Relaxed structures from a DFT study of these cases:
- interstitial O in Ag (Fm-3m)
- a neutral Ag vacancy in Ag (Fm-3m)
- O trapped at a vacancy in Ag (Fm-3m)
- O migration by the interstitial mechanism in Ag (Fm-3m)

They can include metastable forms, forms that only their symmetry keeps from distorting, and reference structures, such as a clean host or a free molecule. Many lattices were held, and may come from another functional. Learned potentials proposed many of the starting structures, and made any amorphous part.

A free molecule (2 H and 1 O atoms), relaxed in r2SCAN:
3
pbc="F F F"
O 0 0 0.393
H 0 0.759 -0.196
H 0 -0.759 -0.196

A free molecule (2 H and 1 O atoms), relaxed in PBEsol:
3
pbc="F F F"
O 0 0 0.398
H 0 0.767 -0.199
H 0 -0.767 -0.199

A free molecule (2 O atoms, net moment 2 μB), relaxed in r2SCAN:
2
pbc="F F F"
O 0 0 0.604
O 0 0 -0.604

A free molecule (2 O atoms, net moment 2 μB), relaxed in PBEsol:
2
pbc="F F F"
O 0 0 0.607
O 0 0 -0.607

A supercell (108 Ag and 1 O atoms), relaxed in r2SCAN:
109
Lattice="0 -12.3139 0 -12.3139 0 0 0 0 -12.3139" pbc="T T T"
O -10.255 -10.262 -10.262
Ag -8.007 -10.263 -10.26
Ag -4.105 -10.262 -10.262
Ag -0.194 -10.263 -10.261
Ag -6.128 -8.177 -10.262
Ag -2.08 -8.179 -10.261
Ag -10.264 -8.013 -10.261
Ag -8.178 -6.129 -10.262
Ag -4.104 -6.142 -10.262
Ag -0.032 -6.129 -10.262
Ag -10.262 -4.104 -10.262
Ag -6.141 -4.105 -10.262
Ag -2.067 -4.105 -10.262
Ag -8.177 -2.081 -10.262
Ag -4.104 -2.069 -10.262
Ag -0.032 -2.081 -10.262
Ag -10.262 -0.198 -10.261
Ag -6.126 -0.034 -10.262
Ag -2.08 -0.032 -10.262
Ag -6.127 -10.263 -8.176
Ag -2.08 -10.262 -8.178
Ag -8.198 -8.198 -8.197
Ag -4.104 -8.197 -8.197
Ag -0.012 -8.197 -8.196
Ag -10.262 -6.129 -8.178
Ag -6.147 -6.148 -8.201
Ag -2.063 -6.147 -8.201
Ag -8.197 -4.105 -8.197
Ag -4.104 -4.106 -8.195
Ag -0.013 -4.105 -8.197
Ag -10.262 -2.081 -8.177
Ag -6.146 -2.064 -8.2
Ag -2.062 -2.063 -8.201
Ag -8.196 -0.013 -8.196
Ag -4.104 -0.013 -8.197
Ag -0.013 -0.013 -8.196
Ag -10.264 -10.264 -8.012
Ag -8.178 -10.262 -6.129
Ag -4.104 -10.262 -6.141
Ag -0.032 -10.263 -6.128
Ag -10.262 -8.178 -6.129
Ag -6.147 -8.201 -6.147
Ag -2.062 -8.201 -6.147
Ag -4.105 -6.15 -6.15
Ag -8.201 -6.148 -6.147
Ag -0.009 -6.147 -6.147
Ag -10.262 -4.105 -6.141
Ag -6.15 -4.106 -6.149
Ag -2.06 -4.105 -6.149
Ag -8.201 -2.064 -6.146
Ag -4.105 -2.061 -6.149
Ag -0.009 -2.063 -6.146
Ag -10.262 -0.033 -6.128
Ag -6.146 -0.01 -6.146
Ag -2.062 -0.01 -6.146
Ag -10.262 -10.262 -4.105
Ag -6.141 -10.262 -4.105
Ag -2.067 -10.262 -4.104
Ag -8.197 -8.197 -4.105
Ag -4.105 -8.195 -4.104
Ag -0.013 -8.197 -4.104
Ag -6.15 -6.15 -4.105
Ag -2.06 -6.15 -4.104
Ag -10.262 -6.143 -4.104
Ag -8.195 -4.106 -4.105
Ag -4.105 -4.106 -4.105
Ag -0.015 -4.105 -4.104
Ag -10.262 -2.068 -4.104
Ag -6.15 -2.061 -4.104
Ag -2.06 -2.061 -4.104
Ag -8.197 -0.013 -4.105
Ag -4.104 -0.015 -4.104
Ag -0.013 -0.013 -4.104
Ag -8.178 -10.262 -2.081
Ag -4.104 -10.262 -2.067
Ag -0.032 -10.262 -2.081
Ag -10.262 -8.178 -2.08
Ag -6.147 -8.201 -2.063
Ag -2.062 -8.202 -2.062
Ag -4.105 -6.15 -2.06
Ag -8.201 -6.147 -2.063
Ag -0.009 -6.148 -2.062
Ag -10.262 -4.105 -2.067
Ag -6.15 -4.105 -2.06
Ag -2.06 -4.105 -2.06
Ag -8.201 -2.063 -2.062
Ag -4.105 -2.061 -2.06
Ag -0.009 -2.063 -2.062
Ag -10.261 -0.032 -2.081
Ag -6.147 -0.009 -2.062
Ag -2.062 -0.009 -2.062
Ag -10.263 -10.262 -0.196
Ag -6.128 -10.262 -0.032
Ag -2.08 -10.262 -0.031
Ag -8.197 -8.197 -0.012
Ag -4.104 -8.198 -0.012
Ag -0.012 -8.197 -0.012
Ag -10.262 -6.129 -0.032
Ag -6.147 -6.147 -0.009
Ag -2.062 -6.148 -0.009
Ag -8.197 -4.105 -0.013
Ag -4.104 -4.106 -0.015
Ag -0.013 -4.105 -0.012
Ag -10.261 -2.081 -0.032
Ag -6.147 -2.063 -0.009
Ag -2.062 -2.063 -0.009
Ag -8.197 -0.013 -0.012
Ag -4.104 -0.013 -0.013
Ag -0.012 -0.013 -0.012

A supercell (107 Ag and 1 O atoms), relaxed in r2SCAN:
108
Lattice="0 -12.3139 0 -12.3139 0 0 0 0 -12.3139" pbc="T T T"
Ag -2.033 -2.048 -12.312
Ag -8.212 -10.268 -10.26
Ag -4.102 -10.268 -10.259
Ag -10.258 -8.205 -10.259
Ag -6.157 -8.204 -10.261
Ag -2.056 -8.205 -10.258
Ag -8.203 -6.15 -10.259
Ag -4.112 -6.151 -10.259
Ag 0 -6.16 -10.251
Ag -10.263 -4.101 -10.263
Ag -6.157 -4.101 -10.257
Ag -2.052 -4.101 -10.261
Ag -8.218 -2.054 -10.266
Ag -4.096 -2.053 -10.266
Ag 0.001 -2.046 -10.279
Ag -10.281 -0.013 -10.28
Ag -6.157 -0.008 -10.254
Ag -2.03 -0.013 -10.281
Ag 0 -10.266 -10.239
Ag -8.209 -12.311 -8.209
Ag -4.104 -12.311 -8.21
Ag -10.26 -10.267 -8.213
Ag -6.157 -10.259 -8.207
Ag -2.055 -10.268 -8.212
Ag -8.208 -8.207 -8.208
Ag -4.107 -8.208 -8.208
Ag 0 -8.222 -8.218
Ag -10.26 -6.151 -8.203
Ag -6.157 -6.153 -8.207
Ag -2.055 -6.151 -8.203
Ag -8.209 -4.101 -8.208
Ag -4.106 -4.101 -8.208
Ag 0 -4.113 -8.201
Ag -10.266 -2.054 -8.217
Ag -6.157 -2.052 -8.207
Ag -2.048 -2.053 -8.218
Ag 0.001 -0.013 -8.208
Ag -8.207 -10.259 -6.158
Ag -4.107 -10.259 -6.157
Ag 0 -10.264 -6.157
Ag -10.261 -8.204 -6.158
Ag -6.157 -8.203 -6.157
Ag -2.053 -8.204 -6.157
Ag -8.208 -6.154 -6.157
Ag -4.106 -6.153 -6.157
Ag -0.001 -6.17 -6.157
Ag -10.258 -4.102 -6.157
Ag -6.157 -4.1 -6.157
Ag -2.057 -4.101 -6.157
Ag -8.207 -2.052 -6.157
Ag -4.107 -2.052 -6.157
Ag 0 -2.066 -6.157
Ag -10.254 -0.007 -6.157
Ag -6.156 -0.002 -6.157
Ag -2.059 -0.008 -6.157
Ag -8.209 -12.311 -4.106
Ag -4.103 -12.311 -4.104
Ag -10.259 -10.267 -4.102
Ag -6.157 -10.259 -4.108
Ag -2.054 -10.268 -4.101
Ag -8.208 -8.207 -4.107
Ag -4.106 -8.208 -4.107
Ag 0 -8.221 -4.096
Ag -10.26 -6.151 -4.111
Ag -6.157 -6.153 -4.107
Ag -2.054 -6.151 -4.111
Ag -8.209 -4.101 -4.106
Ag -4.105 -4.1 -4.106
Ag 0 -4.113 -4.113
Ag -10.266 -2.053 -4.097
Ag -6.157 -2.052 -4.107
Ag -2.047 -2.052 -4.095
Ag 0.001 -0.014 -4.106
Ag -8.212 -10.268 -2.054
Ag -4.103 -10.269 -2.056
Ag 0.001 -10.266 -2.077
Ag -10.258 -8.205 -2.055
Ag -6.158 -8.204 -2.054
Ag -2.056 -8.205 -2.055
Ag -8.203 -6.15 -2.055
Ag -4.112 -6.15 -2.055
Ag 0 -6.16 -2.064
Ag -10.263 -4.101 -2.052
Ag -6.157 -4.101 -2.058
Ag -2.052 -4.101 -2.053
Ag -6.157 -0.008 -2.06
Ag -8.219 -2.053 -2.048
Ag -4.095 -2.052 -2.048
Ag -12.312 -2.046 -2.032
Ag -10.279 -0.012 -2.035
Ag -2.028 -0.013 -2.029
O -0.011 -11.288 -0.001
Ag -10.237 -10.267 0
Ag -6.157 -10.264 0
Ag -2.08 -10.264 0.001
Ag -8.215 -8.219 0
Ag -4.099 -8.22 0
Ag 0 -8.165 0
Ag -10.251 -6.159 -0.001
Ag -6.157 -6.167 -0.001
Ag -2.064 -6.16 0
Ag -8.201 -4.113 -0.001
Ag -4.113 -4.113 0
Ag -0.002 -4.099 0
Ag -6.157 -2.067 0
Ag -10.281 -2.044 0
Ag -8.209 -0.014 0
Ag -4.106 -0.015 0.001
